Relaxed crystal structures

Si4O7Br2 (C2), relaxed in r2SCAN:
{"group": "C2", "cell": {"a": 8.813, "b": 4.945, "c": 12.301, "beta": 91.56}, "sites": [["Si", "4c", 0.9968, 0, 0.1254], ["Si", "4c", 0.3282, -0.0002, 0.2095], ["O", "2a", 0, 0.0939, 0], ["O", "4c", 0.1627, 0.9, 0.1671], ["O", "4c", 0.9459, 0.2533, 0.1982], ["O", "4c", 0.8791, 0.7517, 0.1351], ["Br", "4c", 0.3236, 0.1242, 0.3799]]}

LiBrO3 (P213), relaxed in r2SCAN:
{"group": "P2_13", "cell": {"a": 6.323}, "sites": [["Li", "4a", 0.09, 0.09, 0.09], ["Br", "4a", 0.4061, 0.4061, 0.4061], ["O", "12b", 0.283, 0.6181, 0.5036]]}

Si5O9Br2 (R3m), relaxed in r2SCAN:
{"group": "R3m", "cell": {"a": 7.219, "c": 23.21}, "sites": [["Si", "9b", 0.1369, 0.8631, 0], ["Si", "3a", 0, 0, 0.4135], ["Si", "3a", 0, 0, 0.2533], ["O", "9b", 0.8791, 0.1209, 0.0001], ["O", "9b", 0.2116, 0.7884, 0.0567], ["O", "9b", 0.2114, 0.7886, 0.9432], ["Br", "3a", 0, 0, 0.5072], ["Br", "3a", 0, 0, 0.1598]]}

Si3O5Br2 (I-4), relaxed in r2SCAN:
{"group": "I-4", "cell": {"a": 7.925, "c": 16.628}, "sites": [["Si", "2a", 0, 0, 0], ["Si", "2d", 0, 0.5, 0.75], ["Si", "8g", 0.1727, 0.9312, 0.1527], ["O", "8g", 0.1639, 0.9803, 0.0579], ["O", "4e", 0, 0, 0.1942], ["O", "8g", 0.3346, 0.0165, 0.194], ["Br", "8g", 0.1877, 0.6565, 0.1643]]}

KBrO3 (P213), relaxed in r2SCAN:
{"group": "P2_13", "cell": {"a": 7.239}, "sites": [["K", "4a", 0.0733, 0.0733, 0.0733], ["Br", "4a", 0.4127, 0.4127, 0.4127], ["O", "12b", 0.298, 0.5737, 0.5293]]}
